Relaxed surfaces of LaLu3Pa4O16 (P-4m2)

Miller indices refer to the conventional cell with roughly a = 5.4 Å, c = 10.7 Å. A slab's termination, or an adsorbate's site, needn't be the most stable one. Unless it was free, the lattice is the bulk crystal's, which may come from another functional.

A (112) slab (4 La, 12 Lu, 64 O and 16 Pa atoms), relaxed in r2SCAN:
96
Lattice="7.6026 0 0 0 13.1497 0 0 0 26.6035" pbc="T T F"
O 5.838 5.385 7.801
O 7.403 8.67 7.758
O 7.538 2.001 7.863
O 3.95 2.183 7.936
O 1.633 5.493 7.866
O 3.943 9.007 7.864
O 5.817 11.978 7.908
O 1.822 12.109 7.972
La 3.762 6.601 8.459
Pa 7.566 6.574 8.604
Lu 1.889 3.242 8.744
Pa 5.692 3.179 8.652
Pa 5.736 9.847 8.663
Pa 0.032 13.081 8.683
Lu 3.808 0.01 8.794
Lu 1.996 9.967 8.777
O 7.505 4.217 9.353
O 3.806 4.35 9.419
O 5.767 7.664 9.44
O 1.798 7.779 9.391
O 5.774 1.012 9.49
O 1.891 1.093 9.507
O 7.596 10.865 9.46
O 3.849 11.005 9.533
O 5.556 3.218 10.926
O 1.981 3.25 10.943
O 0.067 6.622 10.887
O 3.721 6.59 10.927
O 1.974 9.863 11.003
O 5.673 9.852 10.983
O 0.068 13.079 10.966
O 3.779 13.129 11.021
Pa 3.783 4.39 11.699
La 7.577 4.355 11.742
Pa 1.914 7.675 11.701
Lu 5.694 7.683 11.73
Pa 1.893 1.033 11.772
Lu 5.712 1.029 11.763
Lu 0.004 10.925 11.77
Pa 3.84 10.938 11.789
O 3.723 2.17 12.458
O 1.997 5.519 12.506
O 5.576 5.513 12.507
O 0.057 8.734 12.513
O 3.782 8.752 12.512
O 1.967 12.026 12.535
O 0.037 2.065 12.555
O 5.682 12.007 12.557
O 3.839 4.454 14.048
O 1.88 7.662 14.046
O 1.775 1.007 14.096
O 5.798 1.001 14.097
O 7.524 4.35 14.146
O 5.768 7.643 14.069
O 3.858 10.934 14.091
O 7.583 10.917 14.092
Lu 1.91 5.49 14.84
Pa 5.695 5.486 14.832
Pa 0.038 8.731 14.814
Lu 3.805 8.744 14.834
Pa 7.584 2.129 14.904
La 3.775 2.164 14.861
Lu 1.893 11.986 14.873
Pa 5.715 11.993 14.903
O 7.581 6.54 15.583
O 3.87 6.59 15.638
O 1.872 9.817 15.621
O 5.776 9.806 15.6
O 1.754 3.302 15.678
O 5.782 3.269 15.66
O 3.868 13.047 15.716
O 7.522 13.079 15.676
O 5.692 5.426 17.097
O 1.973 5.508 17.114
O 0.048 8.664 17.07
O 3.795 8.804 17.143
O 0.005 2.169 17.185
O 5.6 11.89 17.212
O 1.966 12.005 17.164
O 3.704 2.303 17.251
Lu 0.006 6.51 17.809
Lu 5.797 9.702 17.826
Lu 5.69 3.277 17.859
Pa 3.833 6.587 17.921
Pa 1.934 9.822 17.94
Pa 1.891 3.34 17.952
Pa 3.765 13.095 18
La 7.564 13.068 18.145
O 5.623 7.56 18.632
O 5.435 1.026 18.737
O 0.149 4.336 18.668
O 3.736 4.519 18.74
O 2.016 7.691 18.696
O 0.142 10.662 18.74
O 2.036 1.134 18.803
O 3.601 10.999 18.846

A (111) slab (3 La, 9 Lu, 48 O and 12 Pa atoms), relaxed in r2SCAN with the first 28 atoms held:
72
Lattice="7.6026 0 0 3.8013 11.3826 0 0 0 26.4659" pbc="T T F"
O 3.827 4.41 11.403
O 5.782 10.168 11.428
O 7.577 4.391 11.457
O 9.423 10.15 11.48
Lu 1.901 5.645 11.871
Pa 5.702 5.65 11.873
O 7.575 6.92 12.237
O 1.872 1.278 12.313
O 5.731 1.261 12.361
O 3.829 6.866 12.389
Lu 3.801 2.518 12.779
Pa 7.603 2.518 12.779
O 1.872 3.757 13.246
O 5.731 3.775 13.197
O 7.63 9.551 13.17
O 3.774 9.498 13.321
Lu 5.702 10.773 13.688
Pa 9.503 10.767 13.686
O 7.577 0.644 14.101
O 9.584 6.249 14.131
O 5.622 6.268 14.079
O 3.827 0.625 14.155
Pa 3.801 7.574 14.571
La 7.603 7.574 14.571
O 3.776 3.122 15.04
O 7.628 3.141 14.986
O 9.584 8.899 15.011
O 5.622 8.881 15.063
O 3.612 5.157 7.805
O 7.712 5.518 7.883
Pa 9.459 6.654 8.408
Lu 5.824 6.766 8.488
O 3.703 7.699 8.52
O 7.662 8.014 8.683
O 1.934 2.4 8.808
O 5.642 2.517 8.817
Pa 3.82 3.645 9.234
Lu 7.573 3.714 9.311
O 3.909 10.981 9.586
O 1.91 4.951 9.732
O 5.694 5.027 9.69
O 7.561 10.763 9.669
Pa 1.889 0.632 10.141
Lu 5.719 0.702 10.188
O 9.414 7.512 10.47
O 5.788 7.55 10.48
O 3.778 1.873 10.599
O 7.613 1.926 10.645
La 3.788 8.878 10.812
Pa 7.615 8.905 10.884
Lu 5.718 4.334 15.567
Pa 1.899 4.361 15.555
O 9.492 11.357 15.839
O 1.927 0.008 15.865
O 3.805 5.636 15.97
O 7.634 5.614 15.975
Lu 7.586 1.223 16.262
Pa 3.834 1.279 16.32
O 5.622 2.402 16.779
O 1.951 2.491 16.753
O 3.789 8.236 16.767
O 7.569 8.338 16.822
Lu 9.526 9.535 17.168
Pa 5.665 9.615 17.225
O 3.873 10.744 17.665
O 7.552 10.898 17.665
O 1.775 5.197 17.76
O 5.951 5.329 17.932
Pa 7.637 6.526 18.068
La 3.801 6.432 18.21
O 9.299 7.733 18.649
O 5.793 7.971 18.637
